Relaxed surfaces of OCu8Ni10 (P-3m1)

Miller indices refer to the conventional cell with roughly a = 5.0 Å, c = 19.2 Å. A slab's termination, or an adsorbate's site, needn't be the most stable one. Unless it was free, the lattice is the bulk crystal's, which may come from another functional.

A (0001) slab with O added as an adsorbate (16 Cu, 20 Ni and 3 O atoms, net moment 12.4 μB), relaxed in RPBE with the first 29 atoms held:
39
Lattice="5.1205 0 0 -2.5602 4.4345 0 0 0 33.0615" pbc="T T F"
O 0 2.956 5.828
Cu 0 1.431 6.95
Cu -1.321 3.719 6.95
Cu 1.321 3.719 6.95
Cu 2.56 1.478 7.159
Cu 0 0 9.067
Cu -1.274 2.221 9.173
Cu 1.274 2.221 9.173
Cu 0 4.427 9.173
Ni 1.271 0.734 11.234
Ni 3.849 0.734 11.234
Ni 0 2.956 11.235
Ni 2.56 2.966 11.234
Ni 0 1.478 13.255
Ni 2.56 1.478 13.254
Ni -1.28 3.696 13.255
Ni 1.28 3.696 13.255
Ni 0 0 15.281
Ni 2.56 0 15.281
Ni -1.28 2.217 15.281
Ni 1.28 2.217 15.281
Ni 1.28 0.739 17.306
Ni 3.841 0.739 17.306
Ni 0 2.956 17.308
Ni 2.56 2.957 17.306
Ni 0 1.468 19.328
Ni 2.56 1.478 19.326
Ni -1.289 3.7 19.328
Ni 1.289 3.7 19.328
Cu 2.552 0.005 21.41
Cu 1.28 2.207 21.41
Cu 3.824 2.208 21.411
Cu 2.554 4.431 21.455
Cu 0.014 2.964 23.435
Cu 3.86 0.746 23.568
Cu 2.576 2.97 23.568
Cu 1.273 0.735 24.782
O 2.807 1.621 24.911
O 2.298 4.283 24.947

A (0001) slab (16 Cu, 20 Ni and 2 O atoms, net moment 12 μB), relaxed in RPBE with the first 29 atoms held:
38
Lattice="5.1205 0 0 -2.5602 4.4345 0 0 0 33.0615" pbc="T T F"
O 0 2.956 5.828
Cu 0 1.431 6.95
Cu -1.321 3.719 6.95
Cu 1.321 3.719 6.95
Cu 2.56 1.478 7.159
Cu 0 0 9.067
Cu -1.274 2.221 9.173
Cu 1.274 2.221 9.173
Cu 0 4.427 9.173
Ni 1.271 0.734 11.234
Ni 3.849 0.734 11.234
Ni 0 2.956 11.235
Ni 2.56 2.966 11.234
Ni 0 1.478 13.255
Ni 2.56 1.478 13.254
Ni -1.28 3.696 13.255
Ni 1.28 3.696 13.255
Ni 0 0 15.281
Ni 2.56 0 15.281
Ni -1.28 2.217 15.281
Ni 1.28 2.217 15.281
Ni 1.28 0.739 17.306
Ni 3.841 0.739 17.306
Ni 0 2.956 17.308
Ni 2.56 2.957 17.306
Ni 0 1.468 19.328
Ni 2.56 1.478 19.326
Ni -1.289 3.7 19.328
Ni 1.289 3.7 19.328
Cu 2.556 0.006 21.392
Cu 1.283 2.211 21.392
Cu 3.833 2.213 21.392
Cu 2.557 4.432 21.501
Cu 0.002 2.957 23.409
Cu 1.243 0.718 23.622
Cu 3.884 0.718 23.617
Cu 2.564 3.005 23.617
O 2.565 1.481 24.741

A (0001) slab with OH added as an adsorbate (16 Cu, 1 H, 20 Ni and 3 O atoms, net moment 12.2 μB), relaxed in RPBE with the first 29 atoms held:
40
Lattice="5.1205 0 0 -2.5602 4.4345 0 0 0 33.0615" pbc="T T F"
O 0 2.956 5.828
Cu 0 1.431 6.95
Cu -1.321 3.719 6.95
Cu 1.321 3.719 6.95
Cu 2.56 1.478 7.159
Cu 0 0 9.067
Cu -1.274 2.221 9.173
Cu 1.274 2.221 9.173
Cu 0 4.427 9.173
Ni 1.271 0.734 11.234
Ni 3.849 0.734 11.234
Ni 0 2.956 11.235
Ni 2.56 2.966 11.234
Ni 0 1.478 13.255
Ni 2.56 1.478 13.254
Ni -1.28 3.696 13.255
Ni 1.28 3.696 13.255
Ni 0 0 15.281
Ni 2.56 0 15.281
Ni -1.28 2.217 15.281
Ni 1.28 2.217 15.281
Ni 1.28 0.739 17.306
Ni 3.841 0.739 17.306
Ni 0 2.956 17.308
Ni 2.56 2.957 17.306
Ni 0 1.468 19.328
Ni 2.56 1.478 19.326
Ni -1.289 3.7 19.328
Ni 1.289 3.7 19.328
Cu -1.272 2.22 21.417
Cu 1.272 2.22 21.417
Cu 0 4.422 21.392
Cu 2.56 4.424 21.44
Cu 1.227 0.7 23.525
Cu 3.893 0.7 23.525
Cu 0 2.961 23.567
Cu 2.56 3.008 23.607
O 2.56 1.428 24.61
O 0 3.021 25.423
H 0 3.925 25.786

A (0001) slab with OH added as an adsorbate (16 Cu, 1 H, 20 Ni and 3 O atoms, net moment 12.3 μB), relaxed in RPBE with the first 29 atoms held:
40
Lattice="5.1205 0 0 -2.5602 4.4345 0 0 0 33.0615" pbc="T T F"
O 0 2.956 5.828
Cu 0 1.431 6.95
Cu -1.321 3.719 6.95
Cu 1.321 3.719 6.95
Cu 2.56 1.478 7.159
Cu 0 0 9.067
Cu -1.274 2.221 9.173
Cu 1.274 2.221 9.173
Cu 0 4.427 9.173
Ni 1.271 0.734 11.234
Ni 3.849 0.734 11.234
Ni 0 2.956 11.235
Ni 2.56 2.966 11.234
Ni 0 1.478 13.255
Ni 2.56 1.478 13.254
Ni -1.28 3.696 13.255
Ni 1.28 3.696 13.255
Ni 0 0 15.281
Ni 2.56 0 15.281
Ni -1.28 2.217 15.281
Ni 1.28 2.217 15.281
Ni 1.28 0.739 17.306
Ni 3.841 0.739 17.306
Ni 0 2.956 17.308
Ni 2.56 2.957 17.306
Ni 0 1.468 19.328
Ni 2.56 1.478 19.326
Ni -1.289 3.7 19.328
Ni 1.289 3.7 19.328
Cu 2.56 0.012 21.405
Cu 1.29 2.211 21.404
Cu 3.83 2.211 21.405
Cu 0 0 21.463
Cu 0 2.956 23.404
Cu 1.263 0.729 23.601
Cu 3.859 0.728 23.604
Cu 2.56 2.975 23.598
O 2.56 1.48 24.751
O -0.001 0.001 25.046
H 5.096 0.039 26.015
